Relaxed structures from a DFT study of an O vacancy near the interface of HfO2/SiO2 on Si(110)

They can include metastable forms and reference structures, such as a clean host or a free molecule. Learned potentials proposed many of the starting structures, and made any amorphous part.

A periodic cell (H4Hf34O129Si122, charge +2), relaxed in r2SCAN:
289
Lattice="10.8885 0 0 0 11.549 0 -0.6497 0.8591 35.8661" pbc="T T T"
Si 2.343 5.859 0.17
Si 7.95 6.027 0.219
Si 2.48 9.875 0.25
Si 6.704 3.969 0.293
Si 1.129 7.917 0.308
Si 6.643 8.001 0.258
Si 7.86 10.047 0.343
Si 6.457 0.382 0.533
Si 2.527 2.145 0.465
Si 8.053 2.066 0.503
Si 1.046 3.951 0.534
Si 1.175 0.238 0.559
Si 3.874 5.989 2.07
Si 5.303 4.095 2.236
Si 9.264 6.006 2.233
Si 5.245 7.938 2.187
Si 3.833 9.831 2.219
Si 10.658 7.939 2.265
Si 9.27 9.878 2.273
Si 5.127 0.236 2.403
Si 10.697 0.203 2.447
Si 9.369 2.132 2.413
Si 3.878 2.21 2.368
Si 10.628 4.087 2.436
Si 2.533 6.027 4.102
Si 6.593 4.111 4.206
Si 7.941 6.035 4.187
Si 1.127 7.93 4.192
Si 6.552 7.934 4.171
Si 2.503 9.836 4.193
Si 7.927 9.849 4.213
Si 1.183 0.229 4.307
Si 6.573 0.226 4.252
Si 2.482 2.201 4.262
Si 7.916 2.159 4.252
Si 1.145 4.132 4.295
Si 5.217 4.114 6.122
Si 3.851 6.034 6.087
Si 9.292 6.041 6.124
Si 5.215 7.948 6.116
Si 10.673 7.946 6.133
Si 3.862 9.868 6.136
Si 9.297 9.864 6.142
Si 10.657 0.246 6.176
Si 5.208 0.252 6.16
Si 3.859 2.189 6.167
Si 9.304 2.182 6.166
Si 10.656 4.122 6.205
Si 7.923 6.049 8.039
Si 1.154 7.967 8.049
Si 1.138 0.257 8.076
Si 6.571 0.263 8.075
Si 2.49 2.191 8.092
Si 7.937 2.193 8.09
Si 1.133 4.125 8.132
Si 6.572 4.112 8.051
Si 2.505 6.034 8.051
Si 6.551 7.96 8.056
Si 2.503 9.89 8.079
Si 7.92 9.875 8.068
Si 9.312 6.096 9.934
Si 5.209 0.259 9.995
Si 10.625 0.26 9.953
Si 3.828 2.186 10.034
Si 9.337 2.213 10
Si 5.214 4.097 9.979
Si 3.858 6.013 10
Si 5.174 7.97 9.982
Si 10.684 7.994 9.962
Si 3.833 9.901 10.047
Si 9.282 9.884 9.993
Si 10.651 4.167 10.066
Si 6.726 4.138 11.789
Si 7.92 6.125 11.801
Si 2.358 2.22 11.911
Si 7.966 2.174 11.905
Si 1.203 7.937 11.851
Si 6.501 8.015 11.913
Si 1.065 11.801 11.86
Si 6.617 11.824 11.872
Si 2.532 6.039 11.962
Si 2.45 9.937 12.002
Si 7.964 9.861 11.963
Si 1.05 4.157 12.063
Si 5.309 4.255 13.566
Si 5.187 0.533 13.683
Si 3.836 2.44 13.664
Si 9.183 6.003 13.739
Si -0.099 7.694 13.739
Si 3.977 6.145 13.849
Si 10.589 11.734 13.752
Si 9.229 2.04 13.883
Si 5.125 8.251 13.854
Si 9.428 9.591 13.853
Si 3.859 10.206 13.898
Si 10.452 4.065 13.975
H 8.289 6.161 14.924
H 5.943 0.61 14.954
O 0.624 0.53 15.143
O 0.826 7.427 15.139
O 6.047 8.712 15.148
O 3.257 2.858 15.19
O 5.573 4.104 15.245
O 8.631 9.023 15.216
O 3.378 5.567 15.312
O 8.504 1.711 15.404
O 0.202 4.232 15.525
O 3.399 10.535 15.492
Si 4.032 4.154 15.861
Si 7.258 9.285 16.015
O 0.231 9.701 16.08
O 7.396 10.918 16.241
Si 8.369 0.601 16.533
Si 0.99 8.322 16.456
Si 0.468 11.231 16.48
O 2.491 8.657 16.964
Si 3.041 10.191 17.019
Si -0.098 4.426 17.066
O 9.891 11.665 17.225
O 9.454 5.3 17.403
O 7.017 8.597 17.449
O 1.776 11.216 17.448
O 3.984 4.073 17.454
O -0.238 2.963 17.825
O 0.258 7.801 17.786
O 1.129 5.132 17.884
O 7.841 1.183 17.969
O 4.193 10.265 18.161
Si 8.661 5.891 18.666
O 7.085 6.044 18.678
O 5.286 2.006 19.035
Si 6.862 1.906 19.122
O 9.069 7.463 19.1
O 2.112 2.387 19.198
Si 0.528 2.682 19.211
O 7.51 3.34 19.302
Hf 3.922 3.555 19.318
Si -0.236 7.903 19.296
Hf 7.015 8.317 19.348
O 8.298 9.937 19.349
Hf 9.197 11.585 19.412
Si 1.313 5.376 19.476
O 4.729 8.123 19.734
Si 4.454 9.765 19.707
O 2.819 5.346 19.917
O -0.044 1.393 20.009
O 9.049 5.167 20.089
O 0.495 6.642 20.055
O 0.465 4.067 20.18
O -0.078 9.222 20.171
O 7.483 0.902 20.289
O 5.962 10.114 20.285
O 5.087 4.886 20.4
Hf 7.028 4.711 20.644
O 3.254 10.385 20.601
O 6.734 6.831 20.988
O 3.582 2.533 21.131
Hf 1.995 1.243 21.27
Hf 4.508 6.702 21.35
O 9.379 11.245 21.389
Hf 7.287 11.034 21.814
Hf 10.098 4.955 21.881
O 6.395 3.111 21.957
O 3.044 7.993 21.989
O 7.97 9.117 22.116
O 0.879 11.131 22.098
O 9.687 7.225 22.212
Hf 10.167 9.347 22.173
O 8.045 5.078 22.525
Hf 2.581 9.967 22.482
Hf 4.792 2.056 22.592
O 5.657 11.731 22.648
O 1.117 2.159 22.738
O 0.836 5.434 22.738
O 3.226 12.067 22.704
O 9.607 3.126 22.763
O 3.546 5.622 22.809
Hf 7.741 7.173 22.784
Hf 10.215 0.922 23.086
O 5.645 7.439 23.072
O 8.15 1.085 23.184
O 0.985 8.754 23.167
Hf 1.872 6.923 23.459
Hf 7.69 3.06 23.566
O 9.604 10.514 23.762
O 3.684 3.038 23.919
O 3.859 9.833 24.035
O 5.995 4.701 24.396
O 5.945 1.836 24.543
O 6.511 9.937 24.549
Hf 4.036 4.93 24.635
Hf 5.063 8.34 24.748
Hf 5.038 11.456 24.677
Hf 1.96 2.249 24.803
O 8.278 6.872 24.756
O 0.2 1.09 24.91
O 3.408 7.082 24.85
O 0.682 6.638 25.294
O 3.263 0.731 25.393
O 2.053 4.249 25.356
O 7.935 3.42 25.547
Hf 8.392 10.259 25.517
Hf 7.179 5.375 26.001
O 10.026 9.172 25.999
O 5.858 6.967 26.102
Hf 9.865 7.261 26.08
O 8.853 11.942 26.301
Hf 6.422 2.261 26.617
O 5.666 11.743 26.596
O 3.848 5.423 26.734
O 4.673 9.247 26.674
O 1.559 1.951 26.892
Hf 1.702 5.603 26.896
Hf -0.109 12.004 26.984
O 7.508 9.489 27.124
O 4.407 2.451 27.202
O 6.175 4.238 27.279
O 8.639 6.033 27.255
O 1.692 10.787 27.382
Hf 3.222 0.717 27.483
O 0.118 4.54 27.604
Hf 4.452 7.341 27.574
O 2.455 7.559 27.622
O -0.054 7.251 27.917
Hf 5.938 10.138 28.034
Hf 1.051 8.992 28.246
O -0.496 1.669 28.413
Hf 4.409 4.119 28.405
O 10.285 10.384 28.426
O 6.85 1.887 28.471
O 2.446 4.393 28.48
Hf 0.967 2.948 28.77
Hf 9.739 5.602 28.988
O 5.427 8.467 29.022
O 4.374 11.396 28.966
O 4.888 6.001 29.079
O 2.566 1.682 29.281
O 7.867 11.314 29.365
O 8.201 4.597 29.732
Si 9.31 10.591 29.718
Si 7.269 1.22 29.864
O 0.156 4.326 30.14
O 1.609 8.922 30.07
O 8.813 9.167 30.203
O 4.608 3.235 30.3
O 9.698 6.814 30.535
Hf 4.081 1.079 30.605
O 8.346 2.152 30.599
Hf 5.303 7.12 30.732
O 6.025 0.911 30.834
O 10.143 11.425 30.806
Si 8.122 3.697 31.071
O 7.165 7.373 31.195
Si 8.69 7.891 31.18
O 3.887 8.324 31.31
O 0.324 2.244 31.497
Si 2.295 8.41 31.478
Si -0.003 3.84 31.707
Si 5.118 3.956 31.723
O 6.721 3.818 31.848
O 4.735 5.5 31.754
O 1.708 6.952 31.862
Si -0.357 0.837 32.041
O 9.336 4.051 32.104
O 3.25 11.668 32.08
O 1.044 4.58 32.677
O 9.061 8.405 32.662
O 1.934 9.422 32.669
O 4.36 2.982 32.793
O 9.209 1.122 32.909
O 0.77 11.698 32.94
Si 2.192 10.96 33.097
Si 1.209 6.141 33.169
O -0.273 6.578 33.61
Si 9.546 7.705 34.028
Si 4.292 3.011 34.44
O 2.195 6.399 34.444
Si 8.933 1.154 34.5
O 2.631 10.96 34.659
O 8.322 6.972 34.786
O 8.125 2.499 34.92
O 2.748 3.055 34.911
O 5.07 4.375 34.883
O 10.248 8.833 34.945
H 5.077 8.858 34.94
O 8.151 11.336 34.904
O 4.975 1.654 35.005
O -0.503 1.244 35.163
H -0.55 4.641 35.26

A periodic cell (H4Hf34O129Si122, charge +2), relaxed in HSE06:
289
Lattice="10.8885 0 0 0 11.549 0 -0.6497 0.8591 35.8661" pbc="T T T"
Si 2.346 5.86 0.195
Si 6.715 3.974 0.327
Si 7.956 6.032 0.252
Si 1.131 7.916 0.331
Si 6.65 8.005 0.283
Si 2.486 9.874 0.264
Si 7.862 10.054 0.364
Si 2.536 2.147 0.489
Si 8.065 2.068 0.527
Si 1.183 0.238 0.577
Si 6.465 0.392 0.554
Si 1.056 3.951 0.563
Si 3.88 5.989 2.088
Si 5.249 7.938 2.204
Si 3.839 9.83 2.231
Si 5.306 4.095 2.259
Si 9.274 6.009 2.256
Si 10.662 7.943 2.283
Si 9.276 9.882 2.289
Si 5.13 0.236 2.42
Si 9.379 2.133 2.435
Si 3.884 2.209 2.39
Si 10.705 0.204 2.464
Si 10.634 4.09 2.459
Si 2.538 6.027 4.112
Si 6.6 4.111 4.22
Si 7.945 6.035 4.2
Si 1.134 7.93 4.203
Si 6.557 7.933 4.183
Si 2.509 9.835 4.202
Si 7.931 9.848 4.223
Si 1.191 0.227 4.32
Si 6.579 0.225 4.262
Si 2.485 2.2 4.277
Si 7.92 2.159 4.263
Si 1.152 4.133 4.311
Si 5.221 4.112 6.129
Si 3.857 6.032 6.092
Si 9.297 6.039 6.13
Si 5.219 7.946 6.122
Si 10.677 7.944 6.138
Si 3.869 9.866 6.14
Si 9.303 9.862 6.145
Si 10.66 0.244 6.181
Si 5.212 0.251 6.163
Si 3.865 2.188 6.173
Si 9.309 2.18 6.171
Si 10.659 4.12 6.214
Si 2.508 6.032 8.049
Si 7.926 6.047 8.038
Si 1.159 7.964 8.047
Si 1.144 0.256 8.074
Si 6.576 0.261 8.072
Si 2.493 2.19 8.091
Si 7.94 2.191 8.09
Si 1.137 4.122 8.134
Si 6.577 4.111 8.051
Si 6.556 7.958 8.056
Si 2.505 9.888 8.076
Si 7.924 9.873 8.064
Si 10.631 0.259 9.946
Si 9.318 6.095 9.925
Si 5.208 0.257 9.982
Si 3.832 2.185 10.027
Si 9.342 2.21 9.994
Si 5.215 4.095 9.972
Si 3.861 6.011 9.994
Si 5.174 7.969 9.973
Si 10.689 7.992 9.955
Si 3.835 9.898 10.038
Si 9.29 9.882 9.981
Si 10.654 4.165 10.062
Si 6.732 4.137 11.77
Si 7.919 6.126 11.782
Si 1.208 7.935 11.842
Si 1.075 11.8 11.848
Si 2.364 2.221 11.9
Si 7.961 2.168 11.886
Si 6.506 8.015 11.896
Si 7.966 9.86 11.938
Si 6.616 11.819 11.852
Si 2.534 6.035 11.952
Si 2.454 9.935 11.989
Si 1.054 4.155 12.053
Si 5.318 4.257 13.547
Si 3.848 2.445 13.646
Si 5.188 0.532 13.662
Si 9.181 5.999 13.714
Si -0.107 7.692 13.72
Si 10.587 11.729 13.728
Si 3.988 6.142 13.829
Si 5.132 8.248 13.833
Si 9.425 9.591 13.824
Si 9.224 2.032 13.859
Si 3.866 10.203 13.881
Si 10.443 4.059 13.952
H 5.952 0.602 14.927
H 8.296 6.153 14.904
O 0.605 0.524 15.125
O 0.804 7.424 15.124
O 6.043 8.706 15.133
O 3.276 2.863 15.17
O 5.585 4.109 15.222
O 8.617 9.038 15.18
O 3.398 5.567 15.292
O 8.507 1.695 15.379
O 0.166 4.222 15.509
O 3.407 10.526 15.474
Si 4.049 4.156 15.843
Si 7.253 9.289 15.991
O 0.218 9.695 16.05
O 7.389 10.92 16.229
Si 0.976 8.319 16.435
Si 8.365 0.598 16.515
Si 0.455 11.22 16.455
O 2.477 8.652 16.927
Si -0.127 4.41 17.048
Si 3.031 10.181 16.993
O 9.881 11.649 17.208
O 3.995 4.07 17.433
O 9.426 5.277 17.399
O 7.027 8.605 17.426
O 1.766 11.203 17.416
O -0.247 2.949 17.805
O 0.255 7.813 17.773
O 7.849 1.19 17.95
O 1.097 5.122 17.858
O 4.168 10.246 18.15
Si 8.651 5.885 18.662
O 7.076 6.05 18.678
O 5.293 2.018 19.001
Si 6.863 1.913 19.098
O 9.063 7.457 19.075
O 2.098 2.389 19.193
Si 0.516 2.674 19.191
O 7.508 3.342 19.303
Hf 3.912 3.561 19.3
Si -0.245 7.895 19.281
Hf 6.998 8.308 19.32
Si 1.287 5.358 19.447
O 8.278 9.928 19.377
Hf 9.188 11.575 19.398
O 4.723 8.115 19.724
Si 4.438 9.753 19.694
O 2.79 5.306 19.879
O -0.053 1.382 19.979
O 0.488 6.632 20.027
O 9.031 5.175 20.089
O 0.433 4.059 20.155
O -0.092 9.206 20.163
O 7.477 0.898 20.258
O 5.943 10.105 20.269
O 5.07 4.9 20.404
Hf 7.012 4.715 20.638
O 3.243 10.369 20.59
O 6.73 6.844 20.989
O 3.594 2.5 21.096
Hf 1.989 1.236 21.256
Hf 4.522 6.718 21.371
O 9.37 11.246 21.379
Hf 7.277 11.033 21.782
Hf 10.085 4.948 21.877
O 6.389 3.116 21.96
O 3.057 7.998 21.999
O 0.878 11.128 22.079
O 9.675 7.233 22.208
O 7.966 9.134 22.164
Hf 10.159 9.352 22.166
O 8.034 5.079 22.512
Hf 2.579 9.967 22.474
Hf 4.784 2.055 22.578
O 5.661 11.734 22.641
O 1.112 2.145 22.725
O 0.819 5.448 22.725
O 3.226 12.06 22.684
O 9.601 3.136 22.776
O 3.537 5.629 22.806
Hf 7.742 7.172 22.786
Hf 10.211 0.913 23.092
O 5.649 7.436 23.083
O 0.986 8.752 23.145
O 8.15 1.084 23.169
Hf 1.868 6.922 23.453
Hf 7.684 3.052 23.565
O 9.631 10.525 23.765
O 3.675 3.043 23.896
O 3.852 9.833 24.036
O 5.984 4.7 24.413
O 5.94 1.829 24.54
Hf 4.025 4.932 24.634
O 6.487 9.943 24.574
Hf 5.023 11.458 24.664
Hf 1.954 2.257 24.796
O 8.281 6.838 24.754
Hf 5.052 8.342 24.756
O 0.203 1.11 24.911
O 3.404 7.073 24.851
O 0.691 6.632 25.292
O 3.249 0.744 25.378
O 2.065 4.254 25.357
O 7.914 3.415 25.547
Hf 8.387 10.255 25.516
Hf 7.17 5.369 26.008
O 9.987 9.141 25.992
O 5.857 6.97 26.105
Hf 9.866 7.233 26.078
O 8.877 11.929 26.289
Hf 6.398 2.264 26.619
O 5.595 11.75 26.602
O 3.853 5.422 26.741
O 4.658 9.23 26.678
O 1.567 1.954 26.888
Hf 1.713 5.613 26.9
Hf -0.099 12.011 26.985
O 7.487 9.534 27.131
O 4.4 2.465 27.212
O 6.174 4.23 27.296
O 8.642 6.023 27.256
O 1.692 10.787 27.381
Hf 3.228 0.725 27.471
O 0.126 4.553 27.609
Hf 4.453 7.333 27.582
O 2.457 7.554 27.628
O -0.048 7.252 27.912
Hf 5.904 10.142 28.03
Hf 1.056 8.993 28.259
O -0.481 1.68 28.407
Hf 4.408 4.126 28.423
O 10.303 10.393 28.442
O 6.859 1.85 28.454
O 2.449 4.408 28.486
Hf 0.976 2.958 28.758
Hf 9.742 5.602 28.996
O 5.414 8.468 29.023
O 4.354 11.391 28.968
O 4.891 6.005 29.089
O 2.576 1.693 29.273
O 7.896 11.316 29.398
O 8.207 4.599 29.738
Si 9.34 10.609 29.743
Si 7.276 1.215 29.863
O 0.154 4.316 30.145
O 1.624 8.91 30.076
O 8.871 9.187 30.246
O 4.603 3.237 30.323
O 9.686 6.817 30.536
Hf 4.078 1.078 30.601
O 8.334 2.158 30.604
Hf 5.311 7.132 30.739
O 6.019 0.906 30.813
O 10.175 11.453 30.82
Si 8.124 3.701 31.075
O 7.167 7.419 31.191
Si 8.701 7.902 31.198
O 3.89 8.319 31.325
O 0.332 2.257 31.541
Si 2.302 8.417 31.492
Si -0.002 3.848 31.717
Si 5.124 3.965 31.739
O 6.725 3.825 31.849
O 4.755 5.509 31.757
O 1.702 6.973 31.899
Si -0.345 0.849 32.071
O 9.336 4.057 32.105
O 3.256 11.693 32.097
O 1.041 4.598 32.682
O 9.063 8.383 32.69
O 1.951 9.446 32.665
O 4.375 3.013 32.827
O 9.217 1.118 32.934
O 0.782 11.709 32.964
Si 2.205 10.975 33.111
Si 1.207 6.15 33.196
O -0.272 6.571 33.651
Si 9.546 7.697 34.058
Si 8.938 1.152 34.524
Si 4.306 3.032 34.47
O 2.192 6.401 34.47
O 2.634 10.954 34.674
O 8.322 6.975 34.82
O 2.766 3.069 34.945
O 5.082 4.39 34.92
O 8.147 11.341 34.925
O 4.987 1.673 35.03
O 8.14 2.499 34.951
O 10.253 8.824 34.97
H 5.093 8.86 34.961
O -0.502 1.232 35.19
H -0.536 4.641 35.289

A periodic cell (H4Hf34O129Si122, charge +1, net moment 1 μB), relaxed in HSE06:
289
Lattice="10.8885 0 0 0 11.549 0 -0.6497 0.8591 35.8661" pbc="T T T"
Si 2.367 5.863 0.199
Si 6.733 3.977 0.347
Si 7.983 6.025 0.268
Si 1.15 7.92 0.334
Si 6.671 7.998 0.28
Si 2.515 9.873 0.262
Si 7.872 10.053 0.361
Si 6.474 0.394 0.548
Si 8.079 2.065 0.525
Si 2.557 2.15 0.48
Si 1.206 0.237 0.578
Si 1.074 3.953 0.557
Si 3.891 5.988 2.099
Si 5.263 7.935 2.201
Si 3.85 9.828 2.236
Si 5.317 4.094 2.271
Si 9.293 6.008 2.268
Si 10.678 7.943 2.286
Si 9.291 9.882 2.288
Si 5.14 0.235 2.413
Si 9.398 2.127 2.432
Si 3.893 2.208 2.39
Si 10.727 0.199 2.469
Si 10.651 4.086 2.453
Si 2.545 6.025 4.123
Si 6.612 4.108 4.228
Si 7.956 6.033 4.203
Si 1.141 7.928 4.211
Si 6.569 7.931 4.179
Si 2.517 9.832 4.203
Si 7.945 9.846 4.222
Si 1.198 0.224 4.333
Si 6.592 0.223 4.25
Si 2.492 2.197 4.276
Si 7.935 2.156 4.261
Si 1.16 4.13 4.31
Si 5.22 0.247 6.145
Si 5.229 4.108 6.133
Si 3.863 6.028 6.104
Si 9.299 6.037 6.133
Si 5.225 7.943 6.113
Si 10.68 7.941 6.144
Si 3.877 9.862 6.132
Si 10.663 0.242 6.193
Si 3.875 2.183 6.168
Si 9.311 2.178 6.179
Si 10.663 4.118 6.21
Si 9.304 9.858 6.154
Si 7.919 6.044 8.034
Si 1.153 0.252 8.083
Si 6.572 0.26 8.056
Si 2.501 2.188 8.083
Si 7.938 2.186 8.1
Si 1.145 4.115 8.124
Si 6.573 4.107 8.061
Si 2.514 6.027 8.067
Si 1.163 7.961 8.052
Si 6.547 7.953 8.052
Si 2.51 9.883 8.061
Si 7.919 9.869 8.073
Si 5.188 0.266 9.95
Si 9.334 6.077 9.898
Si 10.643 0.248 9.958
Si 3.817 2.196 10.031
Si 9.343 2.192 10.004
Si 5.218 4.098 9.99
Si 10.65 4.147 10.036
Si 3.839 6.005 10.038
Si 5.164 7.963 9.969
Si 10.687 7.985 9.957
Si 3.825 9.899 10.023
Si 9.291 9.882 9.989
Si 6.599 0.291 11.8
Si 6.762 4.121 11.773
Si 7.971 6.107 11.767
Si 6.575 7.981 11.832
Si 7.991 2.147 11.922
Si 2.312 2.231 11.885
Si 1.179 7.939 11.861
Si 7.951 9.899 11.936
Si 1.042 11.806 11.893
Si 2.477 6.009 12.002
Si 2.442 9.921 11.967
Si 0.969 4.136 12.063
Si 5.321 4.194 13.527
Si 5.122 0.51 13.562
Si 3.806 2.422 13.612
Si 9.19 6.086 13.739
Si -0.165 7.871 13.741
Si 5.239 8.105 13.75
Si 3.987 10.053 13.745
Si 3.987 6.067 13.84
Si 10.616 11.81 13.839
Si 9.38 9.752 13.852
Si 9.086 1.997 14.027
Si 10.326 4.063 13.972
H 5.86 0.684 14.815
H 8.236 6.247 14.873
O 0.823 0.554 15.079
O 0.742 7.898 15.148
O 6.159 8.447 15.07
O 3.293 2.824 15.161
O 5.622 4.036 15.19
O 3.467 5.512 15.341
O 8.636 9.281 15.262
O 8.196 1.611 15.399
O 3.64 10.114 15.364
O 0.156 4.29 15.471
Si 4.111 4.076 15.86
Si 7.184 9.295 15.969
O 6.887 10.882 16.139
Si 7.655 0.678 16.623
Si 0.854 8.627 16.565
O 0.21 10.119 16.586
Si 0.892 11.606 16.613
Si 3.277 10.072 16.908
Si -0.2 4.452 17
O 2.371 8.738 17.102
O 2.4 11.416 17.2
O 9.33 5.281 17.336
O 7.101 8.595 17.412
O 4.102 3.923 17.454
O 6.575 1.464 17.559
O 8.878 11.786 17.614
O 10.533 2.989 17.722
O 0.055 7.841 17.704
O 1.006 5.175 17.814
O 4.425 9.975 18.047
Si 8.579 5.808 18.646
O 7.002 5.978 18.658
Si 6.619 1.831 19.131
O 2.002 2.365 19.061
Si 0.415 2.639 19.075
O 8.969 7.373 19.092
Si 10.51 7.923 19.231
O 7.341 3.241 19.324
Hf 6.872 8.105 19.256
Hf 3.766 3.634 19.355
Si 1.196 5.401 19.399
Hf 9.32 11.207 19.434
O 4.687 7.833 19.609
Si 4.3 9.446 19.583
O 5.125 2.005 19.815
O 2.712 5.345 19.791
O 8.03 9.715 19.784
O -0.141 1.361 19.912
O 7.463 0.689 19.962
O 8.978 5.059 20.042
O 0.453 6.719 19.971
O -0.307 9.359 19.969
O 0.39 4.043 20.081
O 2.958 9.941 20.279
O 5.654 9.876 20.4
O 5.024 4.854 20.491
Hf 6.987 4.618 20.691
O 6.738 6.793 21.023
Hf 1.79 1.333 21.168
O 3.139 2.845 21.18
Hf 4.571 6.684 21.452
Hf 7.109 10.786 21.507
O 9.194 11.271 21.499
Hf 10.049 4.774 21.847
O 6.448 3.105 22.041
O 3.112 7.943 22.021
O 0.829 11.116 21.977
Hf 4.712 2.065 22.094
O 9.626 7.368 22.121
O 3.305 11.972 22.051
Hf 10.096 9.399 22.218
Hf 2.561 9.942 22.265
O 8.095 5.069 22.508
O 7.898 9.193 22.497
O 5.784 11.88 22.556
O 9.561 3.013 22.679
O 0.714 5.458 22.705
O 1.105 2.085 22.825
O 3.505 5.567 22.796
Hf 7.776 7.152 22.829
O 1 8.724 23.01
O 5.667 7.412 23.125
Hf 10.189 0.885 23.213
Hf 1.847 6.899 23.433
O 8.304 1.079 23.749
Hf 7.66 2.971 23.717
O 3.812 2.897 23.762
O 3.877 9.944 23.834
O 9.816 10.485 23.86
O 6.038 4.683 24.448
Hf 4.069 4.828 24.559
Hf 5.087 11.599 24.576
O 6.091 1.846 24.702
Hf 4.959 8.431 24.706
O 6.397 10.039 24.653
Hf 1.995 2.248 24.763
O 8.357 6.742 24.762
O 3.388 7.07 24.826
O 0.255 1.115 24.991
O 3.243 0.723 25.26
O 2.136 4.241 25.274
O 0.711 6.658 25.284
Hf 8.371 10.381 25.472
O 7.989 3.491 25.643
Hf 7.189 5.41 26.042
O 9.868 9.139 26
O 5.896 7.037 26.053
Hf 9.876 7.249 26.108
O 8.944 11.939 26.419
O 5.411 11.766 26.623
Hf 6.463 2.298 26.694
O 3.925 5.388 26.677
O 4.583 9.207 26.651
Hf 1.788 5.627 26.829
O 1.662 1.981 26.879
Hf -0.034 12.019 27.025
O 7.458 9.685 27.109
O 4.441 2.515 27.176
O 8.651 6.078 27.314
Hf 3.32 0.736 27.407
O 6.247 4.237 27.383
O 1.775 10.79 27.371
Hf 4.494 7.303 27.523
O 0.189 4.599 27.576
O 2.489 7.517 27.597
O -0.031 7.314 27.942
Hf 5.827 10.151 27.966
Hf 1.14 9.001 28.268
O -0.386 1.707 28.445
Hf 4.442 4.129 28.431
O 6.863 1.701 28.497
O 2.499 4.486 28.47
O -0.473 10.41 28.477
Hf 1.071 2.989 28.713
Hf 9.811 5.613 28.994
O 5.41 8.462 28.98
O 4.36 11.39 28.993
O 4.923 6.01 29.065
O 2.674 1.759 29.247
O 8.023 11.284 29.548
O 8.281 4.588 29.73
Si 9.479 10.609 29.8
Si 7.33 1.156 29.93
O 0.224 4.294 30.138
O 1.744 8.912 30.074
O 4.682 3.246 30.329
O 9.108 9.15 30.278
Hf 4.126 1.087 30.595
O 8.368 2.157 30.623
O 9.76 6.75 30.6
Hf 5.371 7.161 30.69
O 6.058 0.876 30.873
O -0.55 11.449 30.867
Si 8.185 3.705 31.073
O 7.236 7.46 31.095
Si 8.785 7.879 31.197
O 3.983 8.34 31.376
Si 2.392 8.44 31.505
O 0.411 2.267 31.624
Si 0.062 3.855 31.716
Si 5.193 3.991 31.734
O 4.832 5.537 31.733
O 6.793 3.85 31.864
O 1.775 7.005 31.92
Si -0.261 0.859 32.123
O 9.399 4.058 32.103
O 3.287 11.738 32.115
O 1.095 4.628 32.677
O 9.05 8.345 32.717
O 2.005 9.478 32.662
O 4.424 3.059 32.831
O 9.262 1.1 32.944
Si 2.265 10.997 33.135
O 0.836 11.733 33.071
Si 1.262 6.171 33.199
O -0.214 6.59 33.669
Si 9.573 7.683 34.076
Si 8.946 1.152 34.523
Si 4.332 3.054 34.465
O 2.238 6.409 34.487
O 2.709 10.936 34.699
O 8.135 2.497 34.939
O 2.789 3.078 34.94
O 5.096 4.409 34.943
O 8.37 6.939 34.854
O 8.154 11.341 34.922
O 5.008 1.691 35.024
O -0.629 8.828 34.985
H 5.118 8.845 34.956
O -0.515 1.249 35.229
H -0.518 4.642 35.283
